Relaxed surfaces of Zr6ON (R32)

Miller indices refer to the conventional cell with roughly a = 5.7 Å, c = 31.4 Å. A slab's termination, or an adsorbate's site, needn't be the most stable one. Unless it was free, the lattice is the bulk crystal's, which may come from another functional.

A (0001) slab (2 N, 2 O and 12 Zr atoms), relaxed in r2SCAN with the first 8 atoms held:
16
Lattice="5.6565 0 0 -2.8282 4.8987 0 0 0 24.1388" pbc="T T F"
Zr 1.936 0.061 6.307
Zr 4.635 1.646 6.307
Zr 1.913 3.191 6.307
N 2.828 1.633 7.59
Zr 3.814 0.075 8.859
Zr 0.986 1.558 8.859
Zr 3.684 3.266 8.859
N 0 0 10.179
Zr -0.869 1.604 11.511
Zr 1.874 3.344 11.511
Zr -1.005 4.85 11.511
O 0 3.266 12.765
Zr 0.865 1.606 14.06
Zr -1.87 3.347 14.06
Zr 1.005 4.844 14.06
O 0 0 15.037

A (0001) slab with H added as an adsorbate (1 H, 6 N, 6 O and 36 Zr atoms), relaxed in r2SCAN with the first 24 atoms held:
49
Lattice="0 9.7973 0 -8.4847 4.8987 0 0 0 24.1388" pbc="T T F"
O 0 0 6.62
O -2.828 4.899 6.62
O -5.656 9.797 6.62
Zr -1.873 3.346 7.595
Zr -4.651 4.848 7.595
Zr -7.617 6.502 7.595
Zr -1.961 6.502 7.595
Zr -4.701 8.244 7.595
Zr -7.479 9.747 7.595
Zr -1.823 9.747 7.595
Zr -4.789 11.401 7.595
Zr -7.529 13.143 7.595
O -5.656 3.266 8.843
O 0 3.266 8.843
O -2.828 8.164 8.843
Zr -0.874 1.618 10.171
Zr -3.792 3.332 10.171
Zr -6.646 4.847 10.171
Zr -0.99 4.847 10.171
Zr -3.703 6.517 10.171
Zr -6.62 8.231 10.171
Zr -0.964 8.231 10.171
Zr -3.818 9.746 10.171
Zr -6.531 11.415 10.171
N -2.827 4.897 11.478
N -5.661 9.8 11.475
N 0 9.795 11.471
Zr -1.954 3.279 12.827
Zr -4.666 4.958 12.821
Zr -7.503 6.456 12.818
Zr -1.851 6.458 12.832
Zr -4.794 8.168 12.814
Zr -7.492 9.859 12.835
Zr -1.846 9.873 12.805
Zr -4.687 11.354 12.83
Zr -7.624 13.076 12.836
N -5.658 6.537 14.078
N 0 6.539 14.093
N -2.831 11.429 14.088
Zr -0.998 1.631 15.35
Zr -3.74 3.182 15.35
Zr -6.525 4.961 15.376
Zr -0.895 4.997 15.391
Zr -3.858 6.527 15.367
Zr -6.57 8.108 15.365
Zr -0.949 8.153 15.362
Zr -3.717 9.827 15.362
Zr -6.703 11.465 15.395
H -1.888 9.831 16.368

A (0001) slab with H added as an adsorbate (1 H, 6 N, 6 O and 36 Zr atoms), relaxed in r2SCAN with the first 24 atoms held:
49
Lattice="0 9.7973 0 -8.4847 4.8987 0 0 0 24.1388" pbc="T T F"
O 0 0 6.62
O -2.828 4.899 6.62
O -5.656 9.797 6.62
Zr -1.873 3.346 7.595
Zr -4.651 4.848 7.595
Zr -7.617 6.502 7.595
Zr -1.961 6.502 7.595
Zr -4.701 8.244 7.595
Zr -7.479 9.747 7.595
Zr -1.823 9.747 7.595
Zr -4.789 11.401 7.595
Zr -7.529 13.143 7.595
O -5.656 3.266 8.843
O 0 3.266 8.843
O -2.828 8.164 8.843
Zr -0.874 1.618 10.171
Zr -3.792 3.332 10.171
Zr -6.646 4.847 10.171
Zr -0.99 4.847 10.171
Zr -3.703 6.517 10.171
Zr -6.62 8.231 10.171
Zr -0.964 8.231 10.171
Zr -3.818 9.746 10.171
Zr -6.531 11.415 10.171
N -0.002 0.002 11.475
N -2.829 4.897 11.475
N -5.654 9.798 11.475
Zr -1.961 3.275 12.827
Zr -4.663 4.962 12.835
Zr -7.512 6.456 12.835
Zr -1.853 6.461 12.812
Zr -4.794 8.176 12.835
Zr -7.498 9.861 12.812
Zr -1.84 9.858 12.827
Zr -4.684 11.36 12.827
Zr -7.62 13.07 12.812
N -2.828 1.633 14.083
N -5.657 6.531 14.067
N 0 6.531 14.07
Zr -1.021 1.645 15.367
Zr -3.742 3.192 15.366
Zr -6.527 4.966 15.391
Zr -0.903 4.969 15.361
Zr -3.865 6.56 15.391
Zr -6.577 8.069 15.391
Zr -0.902 8.095 15.36
Zr -3.721 9.86 15.367
Zr -6.68 11.429 15.36
H -5.656 6.532 16.588

A (0001) slab with H added as an adsorbate (1 H, 6 N, 6 O and 36 Zr atoms), relaxed in r2SCAN with the first 24 atoms held:
49
Lattice="0 9.7973 0 -8.4847 4.8987 0 0 0 24.1388" pbc="T T F"
O 0 0 6.62
O -2.828 4.899 6.62
O -5.656 9.797 6.62
Zr -1.873 3.346 7.595
Zr -4.651 4.848 7.595
Zr -7.617 6.502 7.595
Zr -1.961 6.502 7.595
Zr -4.701 8.244 7.595
Zr -7.479 9.747 7.595
Zr -1.823 9.747 7.595
Zr -4.789 11.401 7.595
Zr -7.529 13.143 7.595
O -5.656 3.266 8.843
O 0 3.266 8.843
O -2.828 8.164 8.843
Zr -0.874 1.618 10.171
Zr -3.792 3.332 10.171
Zr -6.646 4.847 10.171
Zr -0.99 4.847 10.171
Zr -3.703 6.517 10.171
Zr -6.62 8.231 10.171
Zr -0.964 8.231 10.171
Zr -3.818 9.746 10.171
Zr -6.531 11.415 10.171
N -2.825 4.905 11.474
N -5.653 9.792 11.474
N -0.007 9.797 11.474
Zr -1.966 3.283 12.836
Zr -4.664 4.956 12.821
Zr -7.518 6.453 12.835
Zr -1.844 6.462 12.823
Zr -4.795 8.164 12.823
Zr -7.487 9.858 12.835
Zr -1.846 9.868 12.823
Zr -4.69 11.358 12.821
Zr -7.616 13.078 12.821
N -2.829 1.642 14.087
N -5.664 6.527 14.086
N -8.477 11.426 14.086
Zr -3.815 6.551 15.339
Zr -0.937 8.117 15.339
Zr -3.732 9.826 15.339
Zr -1.02 1.643 15.38
Zr -3.782 3.149 15.379
Zr -6.493 4.948 15.379
Zr -0.896 4.961 15.38
Zr -6.569 8.093 15.379
Zr -6.695 11.497 15.379
H -5.658 3.266 16.38

A (0001) slab with Cl added as an adsorbate (1 Cl, 6 N, 6 O and 36 Zr atoms), relaxed in r2SCAN with the first 24 atoms held:
49
Lattice="0 9.7973 0 -8.4847 4.8987 0 0 0 24.1388" pbc="T T F"
O 0 0 6.62
O -2.828 4.899 6.62
O -5.656 9.797 6.62
Zr -1.873 3.346 7.595
Zr -4.651 4.848 7.595
Zr -7.617 6.502 7.595
Zr -1.961 6.502 7.595
Zr -4.701 8.244 7.595
Zr -7.479 9.747 7.595
Zr -1.823 9.747 7.595
Zr -4.789 11.401 7.595
Zr -7.529 13.143 7.595
O -5.656 3.266 8.843
O 0 3.266 8.843
O -2.828 8.164 8.843
Zr -0.874 1.618 10.171
Zr -3.792 3.332 10.171
Zr -6.646 4.847 10.171
Zr -0.99 4.847 10.171
Zr -3.703 6.517 10.171
Zr -6.62 8.231 10.171
Zr -0.964 8.231 10.171
Zr -3.818 9.746 10.171
Zr -6.531 11.415 10.171
N 0 0 11.474
N -2.828 4.899 11.473
N -5.656 9.798 11.483
Zr -1.968 3.268 12.816
Zr -4.671 4.969 12.816
Zr -7.518 6.464 12.824
Zr -1.846 6.46 12.816
Zr -4.791 8.18 12.836
Zr -7.49 9.857 12.836
Zr -1.839 9.852 12.824
Zr -4.688 11.355 12.837
Zr -7.613 13.076 12.824
N -5.665 6.536 14.081
N -8.477 11.436 14.08
N -2.827 11.421 14.081
Zr -3.73 3.245 15.338
Zr -0.943 4.944 15.338
Zr -3.81 6.508 15.337
Zr -1.006 1.655 15.362
Zr -6.547 4.943 15.363
Zr -6.536 8.053 15.402
Zr -0.93 8.098 15.363
Zr -3.706 9.907 15.402
Zr -6.726 11.431 15.402
Cl -5.657 9.797 17.208

A (0001) slab with Cl added as an adsorbate (1 Cl, 6 N, 6 O and 36 Zr atoms), relaxed in r2SCAN with the first 24 atoms held:
49
Lattice="0 9.7973 0 -8.4847 4.8987 0 0 0 24.1388" pbc="T T F"
O 0 0 6.62
O -2.828 4.899 6.62
O -5.656 9.797 6.62
Zr -1.873 3.346 7.595
Zr -4.651 4.848 7.595
Zr -7.617 6.502 7.595
Zr -1.961 6.502 7.595
Zr -4.701 8.244 7.595
Zr -7.479 9.747 7.595
Zr -1.823 9.747 7.595
Zr -4.789 11.401 7.595
Zr -7.529 13.143 7.595
O -5.656 3.266 8.843
O 0 3.266 8.843
O -2.828 8.164 8.843
Zr -0.874 1.618 10.171
Zr -3.792 3.332 10.171
Zr -6.646 4.847 10.171
Zr -0.99 4.847 10.171
Zr -3.703 6.517 10.171
Zr -6.62 8.231 10.171
Zr -0.964 8.231 10.171
Zr -3.818 9.746 10.171
Zr -6.531 11.415 10.171
N -8.48 4.898 11.472
N -2.833 4.906 11.479
N -5.66 9.801 11.473
Zr -1.958 3.274 12.803
Zr -4.671 4.952 12.833
Zr -7.508 6.455 12.828
Zr -4.802 8.174 12.83
Zr -7.506 9.851 12.817
Zr -1.838 9.861 12.807
Zr -4.675 11.358 12.81
Zr -7.635 13.07 12.828
Zr -1.857 6.45 12.858
N -2.8 1.633 14.067
N -5.657 6.524 14.088
N -8.477 11.433 14.094
Zr -3.722 3.175 15.34
Zr -3.719 9.875 15.346
Zr -6.63 11.449 15.31
Zr -0.984 1.629 15.36
Zr -0.818 4.939 15.406
Zr -6.55 4.967 15.394
Zr -3.86 6.557 15.393
Zr -6.564 8.086 15.39
Zr -0.886 8.111 15.414
Cl -1.943 6.476 17.24

A (0001) slab with Cl added as an adsorbate (1 Cl, 6 N, 6 O and 36 Zr atoms), relaxed in r2SCAN with the first 24 atoms held:
49
Lattice="0 9.7973 0 -8.4847 4.8987 0 0 0 24.1388" pbc="T T F"
O 0 0 6.62
O -2.828 4.899 6.62
O -5.656 9.797 6.62
Zr -1.873 3.346 7.595
Zr -4.651 4.848 7.595
Zr -7.617 6.502 7.595
Zr -1.961 6.502 7.595
Zr -4.701 8.244 7.595
Zr -7.479 9.747 7.595
Zr -1.823 9.747 7.595
Zr -4.789 11.401 7.595
Zr -7.529 13.143 7.595
O -5.656 3.266 8.843
O 0 3.266 8.843
O -2.828 8.164 8.843
Zr -0.874 1.618 10.171
Zr -3.792 3.332 10.171
Zr -6.646 4.847 10.171
Zr -0.99 4.847 10.171
Zr -3.703 6.517 10.171
Zr -6.62 8.231 10.171
Zr -0.964 8.231 10.171
Zr -3.818 9.746 10.171
Zr -6.531 11.415 10.171
N -2.831 4.902 11.475
N -5.652 9.798 11.475
N -0.001 9.793 11.475
Zr -1.962 3.277 12.821
Zr -4.665 4.951 12.839
Zr -7.514 6.459 12.822
Zr -1.846 6.455 12.815
Zr -4.799 8.168 12.815
Zr -7.494 9.857 12.821
Zr -1.84 9.87 12.815
Zr -4.693 11.361 12.839
Zr -7.612 13.079 12.838
N -2.824 1.633 14.079
N -5.658 6.535 14.08
N -0.002 6.528 14.079
Zr -3.811 6.582 15.342
Zr -0.964 8.107 15.341
Zr -3.709 9.807 15.342
Zr -1.002 1.641 15.365
Zr -3.718 3.143 15.394
Zr -0.907 4.946 15.364
Zr -6.52 5.007 15.394
Zr -6.576 8.111 15.363
Zr -6.732 11.445 15.394
Cl -5.657 3.266 17.218

A (11-26) slab (8 N, 8 O and 48 Zr atoms), relaxed in r2SCAN with the first 32 atoms held:
64
Lattice="9.7973 0 0 3.2658 11.8974 0 0 0 23.9595" pbc="T T F"
O 1.643 3.957 6.566
N 9.71 0.47 7.341
Zr 1.479 2.027 7.263
O 4.901 6.261 7.338
Zr 8.14 1.932 7.436
Zr 4.861 1.982 7.445
Zr 3.236 7.882 7.435
Zr 6.471 7.856 7.409
Zr 9.817 7.937 7.423
Zr 3.243 4.761 7.631
Zr 9.832 4.699 7.723
Zr 4.671 10.691 7.656
Zr 6.408 4.678 7.784
Zr 11.511 10.65 7.788
Zr 8.297 10.736 7.783
N 6.499 9.804 7.886
O 6.532 2.689 8.749
N 11.43 8.617 8.738
Zr 9.849 0.647 9.735
Zr 11.378 6.609 9.743
Zr 3.281 0.592 9.837
Zr 6.465 0.634 9.758
Zr 4.965 6.597 9.765
Zr 8.149 6.554 9.844
O 9.797 4.97 9.982
N 8.164 10.939 9.993
Zr 9.797 9.371 10.118
Zr 1.595 3.371 10.214
Zr 4.937 3.371 10.214
Zr 8.164 3.402 10.156
Zr 3.19 9.309 10.233
Zr 6.607 9.309 10.233
O 1.619 1.336 11.21
N 6.528 7.291 11.229
Zr 4.836 11.188 12.235
Zr 8.219 11.182 12.22
Zr 9.863 5.228 12.256
Zr 6.466 5.275 12.251
Zr 11.444 11.139 12.336
Zr 3.255 5.204 12.361
O 4.894 3.63 12.485
N 3.285 9.593 12.505
Zr 3.245 2.036 12.689
Zr 6.465 2.025 12.72
Zr 9.833 2.023 12.686
Zr 8.09 7.947 12.718
Zr 4.895 7.996 12.652
Zr 11.493 7.968 12.748
N 11.414 5.903 13.725
O 9.792 11.871 13.709
Zr 8.2 3.909 14.643
Zr 1.506 3.896 14.687
Zr 4.91 3.884 14.724
Zr 6.649 9.829 14.69
Zr 9.656 9.821 14.7
Zr 3.3 9.857 14.687
Zr 1.565 0.66 15.027
Zr 8.144 0.723 15.01
Zr 9.788 6.649 15.047
Zr 4.893 0.637 15.104
O 9.757 2.245 15.101
Zr 3.228 6.542 15.081
Zr 6.58 6.662 15.083
N 8.164 8.202 15.111

A (11-26) slab (8 N, 8 O and 48 Zr atoms), relaxed in r2SCAN with the first 32 atoms held:
64
Lattice="9.7973 0 0 3.2658 11.8974 0 0 0 23.9595" pbc="T T F"
Zr 1.581 0.669 6.427
Zr 4.9 0.651 6.364
O 9.771 2.251 6.357
Zr 3.249 6.551 6.403
Zr 6.591 6.664 6.392
Zr 9.803 6.663 6.418
N 8.172 8.211 6.353
Zr 8.153 0.725 6.452
Zr 1.52 3.904 6.785
Zr 4.915 3.888 6.755
Zr 8.211 3.915 6.818
Zr 6.645 9.833 6.774
Zr 9.66 9.833 6.765
Zr 3.299 9.857 6.784
N 1.627 5.911 7.744
O 9.798 11.879 7.755
Zr 8.089 7.965 8.738
Zr 11.506 7.965 8.738
Zr 6.494 2.026 8.757
Zr 9.835 2.026 8.757
Zr 3.266 2.058 8.815
Zr 4.899 8.027 8.853
O 4.899 3.626 8.989
N 3.266 9.595 8.978
Zr 3.251 5.21 9.127
Zr 11.445 11.144 9.135
Zr 6.48 5.264 9.229
Zr 9.864 5.252 9.206
Zr 4.832 11.187 9.213
Zr 8.216 11.199 9.236
O 1.633 1.344 10.222
N 6.532 7.273 10.233
Zr 1.574 3.347 11.245
Zr 4.914 3.399 11.232
Zr 3.191 9.337 11.22
Zr 8.161 3.425 11.276
Zr 6.634 9.285 11.348
Zr 9.824 9.352 11.312
O 9.795 4.961 11.498
N 8.162 10.944 11.487
Zr 3.322 0.678 11.628
Zr 6.502 0.645 11.662
Zr 9.86 0.633 11.711
Zr 4.986 6.575 11.713
Zr 8.156 6.555 11.667
Zr 11.409 6.562 11.747
O 6.527 2.703 12.654
N 11.462 8.616 12.703
Zr 6.412 4.66 13.68
N 6.548 9.769 13.671
Zr 11.534 10.651 13.666
Zr 8.32 10.765 13.668
Zr 9.842 4.684 13.753
Zr 3.256 4.756 13.837
Zr 4.711 10.695 13.802
Zr 8.157 1.936 13.985
Zr 4.903 1.992 14.01
Zr 3.267 7.887 14.017
Zr 9.862 7.941 14.031
N 9.73 0.462 14.104
O 4.911 6.247 14.148
Zr 6.497 7.821 14.121
Zr 1.497 2.015 14.194
O 1.658 3.943 14.898

A (11-26) slab with H added as an adsorbate (1 H, 8 N, 8 O and 48 Zr atoms), relaxed in r2SCAN with the first 32 atoms held:
65
Lattice="9.7973 0 0 3.2658 11.8974 0 0 0 23.9595" pbc="T T F"
O 1.643 3.957 6.566
N 9.71 0.47 7.341
Zr 1.479 2.027 7.263
O 4.901 6.261 7.338
Zr 8.14 1.932 7.436
Zr 4.861 1.982 7.445
Zr 3.236 7.882 7.435
Zr 6.471 7.856 7.409
Zr 9.817 7.937 7.423
Zr 3.243 4.761 7.631
Zr 9.832 4.699 7.723
Zr 4.671 10.691 7.656
Zr 6.408 4.678 7.784
Zr 11.511 10.65 7.788
Zr 8.297 10.736 7.783
N 6.499 9.804 7.886
O 6.532 2.689 8.749
N 11.43 8.617 8.738
Zr 9.849 0.647 9.735
Zr 11.378 6.609 9.743
Zr 3.281 0.592 9.837
Zr 6.465 0.634 9.758
Zr 4.965 6.597 9.765
Zr 8.149 6.554 9.844
O 9.797 4.97 9.982
N 8.164 10.939 9.993
Zr 9.797 9.371 10.118
Zr 1.595 3.371 10.214
Zr 4.937 3.371 10.214
Zr 8.164 3.402 10.156
Zr 3.19 9.309 10.233
Zr 6.607 9.309 10.233
O 1.618 1.334 11.211
N 6.527 7.292 11.232
Zr 4.839 11.185 12.236
Zr 8.216 11.174 12.221
Zr 9.871 5.23 12.253
Zr 6.465 5.279 12.259
Zr 11.444 11.136 12.339
Zr 3.254 5.204 12.352
O 4.89 3.621 12.491
N 3.285 9.591 12.505
Zr 3.242 2.041 12.687
Zr 6.469 2.02 12.707
Zr 9.833 2.019 12.689
Zr 8.094 7.941 12.72
Zr 4.894 7.998 12.653
Zr 11.489 7.97 12.741
N 11.417 5.91 13.732
O 9.788 11.873 13.711
Zr 8.198 3.919 14.618
Zr 1.5 3.886 14.677
Zr 4.929 3.896 14.712
Zr 6.646 9.822 14.691
Zr 9.656 9.823 14.701
Zr 3.294 9.851 14.687
Zr 1.56 0.655 15.027
Zr 8.133 0.736 15.01
Zr 4.885 0.644 15.105
O 9.752 2.25 15.098
Zr 3.241 6.539 15.056
Zr 9.793 6.643 15.054
Zr 6.577 6.681 15.115
N 8.174 8.189 15.106
H 4.932 5.629 15.983

A (11-26) slab with H added as an adsorbate (1 H, 8 N, 8 O and 48 Zr atoms), relaxed in r2SCAN with the first 32 atoms held:
65
Lattice="9.7973 0 0 3.2658 11.8974 0 0 0 23.9595" pbc="T T F"
Zr 1.581 0.669 6.427
Zr 4.9 0.651 6.364
O 9.771 2.251 6.357
Zr 3.249 6.551 6.403
Zr 6.591 6.664 6.392
Zr 9.803 6.663 6.418
N 8.172 8.211 6.353
Zr 8.153 0.725 6.452
Zr 1.52 3.904 6.785
Zr 4.915 3.888 6.755
Zr 8.211 3.915 6.818
Zr 6.645 9.833 6.774
Zr 9.66 9.833 6.765
Zr 3.299 9.857 6.784
N 1.627 5.911 7.744
O 9.798 11.879 7.755
Zr 8.089 7.965 8.738
Zr 11.506 7.965 8.738
Zr 6.494 2.026 8.757
Zr 9.835 2.026 8.757
Zr 3.266 2.058 8.815
Zr 4.899 8.027 8.853
O 4.899 3.626 8.989
N 3.266 9.595 8.978
Zr 3.251 5.21 9.127
Zr 11.445 11.144 9.135
Zr 6.48 5.264 9.229
Zr 9.864 5.252 9.206
Zr 4.832 11.187 9.213
Zr 8.216 11.199 9.236
O 1.633 1.344 10.222
N 6.532 7.273 10.233
Zr 1.579 3.347 11.245
Zr 4.907 3.404 11.24
Zr 3.195 9.34 11.218
Zr 8.158 3.438 11.285
Zr 6.628 9.293 11.314
Zr 9.821 9.355 11.314
O 9.799 4.971 11.497
N 8.175 10.957 11.495
Zr 3.319 0.661 11.646
Zr 9.856 0.642 11.711
Zr 6.495 0.65 11.669
Zr 4.99 6.58 11.713
Zr 8.156 6.564 11.669
Zr 11.416 6.567 11.746
O 6.52 2.722 12.662
N 11.466 8.61 12.71
N 6.491 9.853 13.502
Zr 11.522 10.671 13.648
Zr 6.419 4.69 13.69
Zr 9.855 4.705 13.75
Zr 8.33 10.717 13.699
Zr 3.259 4.798 13.838
Zr 4.669 10.698 13.802
Zr 4.912 1.983 14.022
Zr 8.143 1.952 13.996
Zr 3.267 7.917 14.034
Zr 9.842 7.961 14.03
N 9.714 0.494 14.106
O 4.938 6.315 14.136
Zr 6.518 7.901 14.115
Zr 1.499 2.023 14.186
O 1.672 3.951 14.886
H 8.235 8.843 14.969

A (11-26) slab with Cl added as an adsorbate (1 Cl, 8 N, 8 O and 48 Zr atoms), relaxed in r2SCAN with the first 32 atoms held:
65
Lattice="9.7973 0 0 3.2658 11.8974 0 0 0 23.9595" pbc="T T F"
O 1.643 3.957 6.566
N 9.71 0.47 7.341
Zr 1.479 2.027 7.263
O 4.901 6.261 7.338
Zr 8.14 1.932 7.436
Zr 4.861 1.982 7.445
Zr 3.236 7.882 7.435
Zr 6.471 7.856 7.409
Zr 9.817 7.937 7.423
Zr 3.243 4.761 7.631
Zr 9.832 4.699 7.723
Zr 4.671 10.691 7.656
Zr 6.408 4.678 7.784
Zr 11.511 10.65 7.788
Zr 8.297 10.736 7.783
N 6.499 9.804 7.886
O 6.532 2.689 8.749
N 11.43 8.617 8.738
Zr 9.849 0.647 9.735
Zr 11.378 6.609 9.743
Zr 3.281 0.592 9.837
Zr 6.465 0.634 9.758
Zr 4.965 6.597 9.765
Zr 8.149 6.554 9.844
O 9.797 4.97 9.982
N 8.164 10.939 9.993
Zr 9.797 9.371 10.118
Zr 1.595 3.371 10.214
Zr 4.937 3.371 10.214
Zr 8.164 3.402 10.156
Zr 3.19 9.309 10.233
Zr 6.607 9.309 10.233
O 1.617 1.333 11.207
N 6.523 7.29 11.24
Zr 9.868 5.225 12.248
Zr 4.836 11.184 12.232
Zr 8.218 11.179 12.217
Zr 6.467 5.276 12.271
Zr 11.44 11.141 12.33
Zr 3.256 5.205 12.367
O 4.894 3.62 12.489
N 3.283 9.593 12.504
Zr 3.24 2.041 12.679
Zr 6.472 2.024 12.709
Zr 9.835 2.017 12.686
Zr 8.094 7.946 12.716
Zr 4.894 7.993 12.675
Zr 11.485 7.978 12.735
N 11.407 5.912 13.711
O 9.788 11.879 13.707
Zr 8.22 3.923 14.605
Zr 4.908 3.843 14.706
Zr 1.493 3.891 14.67
Zr 6.648 9.847 14.68
Zr 9.664 9.829 14.696
Zr 3.281 9.86 14.682
Zr 1.567 0.663 15.025
Zr 8.135 0.739 15.006
Zr 4.889 0.652 15.105
O 9.755 2.252 15.097
Zr 3.151 6.57 15.096
Zr 9.789 6.641 15.05
Zr 6.621 6.722 15.146
N 8.178 8.211 15.102
Cl 4.918 5.625 16.794

A (11-26) slab with Cl added as an adsorbate (1 Cl, 8 N, 8 O and 48 Zr atoms), relaxed in r2SCAN with the first 32 atoms held:
65
Lattice="9.7973 0 0 3.2658 11.8974 0 0 0 23.9595" pbc="T T F"
Zr 1.581 0.669 6.427
Zr 4.9 0.651 6.364
O 9.771 2.251 6.357
Zr 3.249 6.551 6.403
Zr 6.591 6.664 6.392
Zr 9.803 6.663 6.418
N 8.172 8.211 6.353
Zr 8.153 0.725 6.452
Zr 1.52 3.904 6.785
Zr 4.915 3.888 6.755
Zr 8.211 3.915 6.818
Zr 6.645 9.833 6.774
Zr 9.66 9.833 6.765
Zr 3.299 9.857 6.784
N 1.627 5.911 7.744
O 9.798 11.879 7.755
Zr 8.089 7.965 8.738
Zr 11.506 7.965 8.738
Zr 6.494 2.026 8.757
Zr 9.835 2.026 8.757
Zr 3.266 2.058 8.815
Zr 4.899 8.027 8.853
O 4.899 3.626 8.989
N 3.266 9.595 8.978
Zr 3.251 5.21 9.127
Zr 11.445 11.144 9.135
Zr 6.48 5.264 9.229
Zr 9.864 5.252 9.206
Zr 4.832 11.187 9.213
Zr 8.216 11.199 9.236
O 1.633 1.344 10.222
N 6.532 7.273 10.233
Zr 1.582 3.347 11.244
Zr 4.904 3.4 11.238
Zr 3.197 9.341 11.216
Zr 8.155 3.442 11.283
Zr 6.623 9.29 11.321
Zr 9.819 9.357 11.324
O 9.799 4.973 11.494
N 8.169 10.961 11.488
Zr 3.32 0.667 11.637
Zr 6.496 0.65 11.67
Zr 9.857 0.644 11.71
Zr 4.987 6.577 11.706
Zr 8.158 6.577 11.688
Zr 11.417 6.566 11.741
O 6.521 2.719 12.658
N 11.468 8.612 12.696
N 6.494 9.837 13.486
Zr 11.534 10.671 13.636
Zr 6.411 4.681 13.681
Zr 9.868 4.697 13.734
Zr 8.324 10.749 13.688
Zr 3.255 4.798 13.833
Zr 4.675 10.701 13.792
Zr 4.907 1.979 14.016
Zr 8.146 1.951 13.994
Zr 3.267 7.922 14.038
N 9.719 0.494 14.104
O 4.931 6.302 14.138
Zr 6.467 7.896 14.142
Zr 9.907 7.948 14.066
Zr 1.503 2.027 14.183
O 1.675 3.952 14.892
Cl 8.239 8.864 15.856

A (0001) slab with Zr9O2 beyond the crystal's formula (2 N, 4 O and 21 Zr atoms), relaxed in r2SCAN:
27
Lattice="5.6565 0 0 -2.8282 4.8987 0 0 0 33.3403" pbc="T T F"
O 0 0 7.954
Zr 1.837 0 8.914
Zr -0.918 1.591 8.914
Zr 1.91 3.308 8.914
Zr 0.908 1.667 11.433
Zr -1.839 3.279 11.433
Zr 0.931 4.852 11.433
N 0 3.266 12.765
Zr -0.881 1.654 14.065
Zr 1.837 3.309 14.065
Zr -0.956 4.835 14.065
O 0 0 15.375
Zr 0.895 1.633 16.67
Zr -1.862 3.307 16.67
Zr 0.967 4.857 16.67
O 0 3.266 17.966
Zr -0.881 1.612 19.276
Zr 1.873 3.329 19.276
Zr -0.991 4.856 19.276
N 0 0 20.575
Zr 0.908 1.599 21.908
Zr -1.897 3.313 21.908
Zr 0.989 4.885 21.908
Zr -0.918 1.675 24.426
Zr 1.837 3.266 24.426
Zr -0.918 4.857 24.426
O 0 3.266 25.387

A (0001) slab with Zr3O2 beyond the crystal's formula (2 N, 4 O and 15 Zr atoms), relaxed in r2SCAN:
21
Lattice="5.6565 0 0 -2.8282 4.8987 0 0 0 28.06" pbc="T T F"
O 0 0 7.863
Zr 0.862 1.607 8.841
Zr -1.867 3.349 8.841
Zr 1.006 4.841 8.841
O 0 3.266 10.141
Zr -0.87 1.605 11.403
Zr 1.873 3.343 11.403
Zr -1.004 4.849 11.403
N 0 0 12.708
Zr 3.811 0.069 14.03
Zr 0.983 1.563 14.03
Zr 3.691 3.266 14.03
N 2.828 1.633 15.352
Zr 1.959 0.028 16.657
Zr 4.653 1.682 16.657
Zr 1.873 3.188 16.657
O 0 3.266 17.919
Zr 3.69 0.026 19.219
Zr 1.006 1.69 19.219
Zr 3.789 3.182 19.219
O 2.828 1.633 20.197

A (0001) slab with Zr6O2 beyond the crystal's formula (4 N, 6 O and 30 Zr atoms), relaxed in r2SCAN:
40
Lattice="5.6565 0 0 0 9.7973 0 0 0 28.06" pbc="T T F"
O 2.817 4.908 7.88
O 0.004 9.79 7.893
Zr 0.838 1.608 8.837
Zr 3.802 3.357 8.843
Zr 1.011 4.834 8.846
Zr 3.807 0.005 8.864
Zr 3.776 6.484 8.866
Zr 0.902 8.198 8.852
O 0.004 3.267 10.148
Zr 4.794 1.603 11.407
Zr 1.876 3.349 11.408
Zr 4.653 4.848 11.404
Zr 1.912 6.482 11.377
Zr 4.757 8.205 11.382
Zr 1.829 9.79 11.387
N 2.837 4.914 12.707
N 5.647 9.784 12.703
Zr 3.808 0.064 14.025
Zr 0.989 1.558 14.023
Zr 3.696 3.266 14.03
Zr 0.989 4.973 14.037
Zr 3.808 6.468 14.035
Zr 0.853 8.164 14.03
N 2.837 1.617 15.353
N 5.647 6.544 15.357
Zr 1.912 0.05 16.683
Zr 4.653 1.683 16.656
Zr 1.876 3.183 16.652
Zr 4.794 4.929 16.653
Zr 1.829 6.539 16.673
Zr 4.757 8.124 16.678
O 0.004 3.265 17.912
Zr 3.776 0.047 19.194
Zr 1.011 1.697 19.214
Zr 3.802 3.175 19.217
Zr 0.838 4.923 19.223
Zr 3.807 6.527 19.196
Zr 0.902 8.131 19.208
O 2.817 1.623 20.18
O 0.004 6.539 20.167

A (0001) slab with Zr9O2 beyond the crystal's formula (2 N, 4 O and 21 Zr atoms), relaxed in r2SCAN:
27
Lattice="5.6565 0 0 -2.8282 4.8987 0 0 0 30.7159" pbc="T T F"
Zr -0.927 1.642 7.609
Zr 1.869 3.275 7.609
Zr -0.943 4.88 7.609
O 0 3.266 8.873
Zr 3.719 0.017 10.1
Zr 0.983 1.669 10.1
Zr 3.782 3.212 10.1
O 2.828 1.633 11.417
Zr -0.961 1.695 12.758
Zr 1.841 3.219 12.758
Zr -0.88 4.883 12.758
N 0 3.266 14.04
Zr 0.852 1.633 15.358
Zr -1.84 3.344 15.358
Zr 0.988 4.82 15.358
N 0 0 16.676
Zr 1.841 0.046 17.958
Zr 4.696 1.571 17.958
Zr 1.948 3.281 17.958
O 2.828 1.633 19.299
Zr 3.782 0.053 20.616
Zr 0.983 1.596 20.616
Zr 3.719 3.249 20.616
O 0 0 21.843
Zr -0.927 1.623 23.107
Zr 1.886 3.284 23.107
Zr -0.959 4.889 23.107
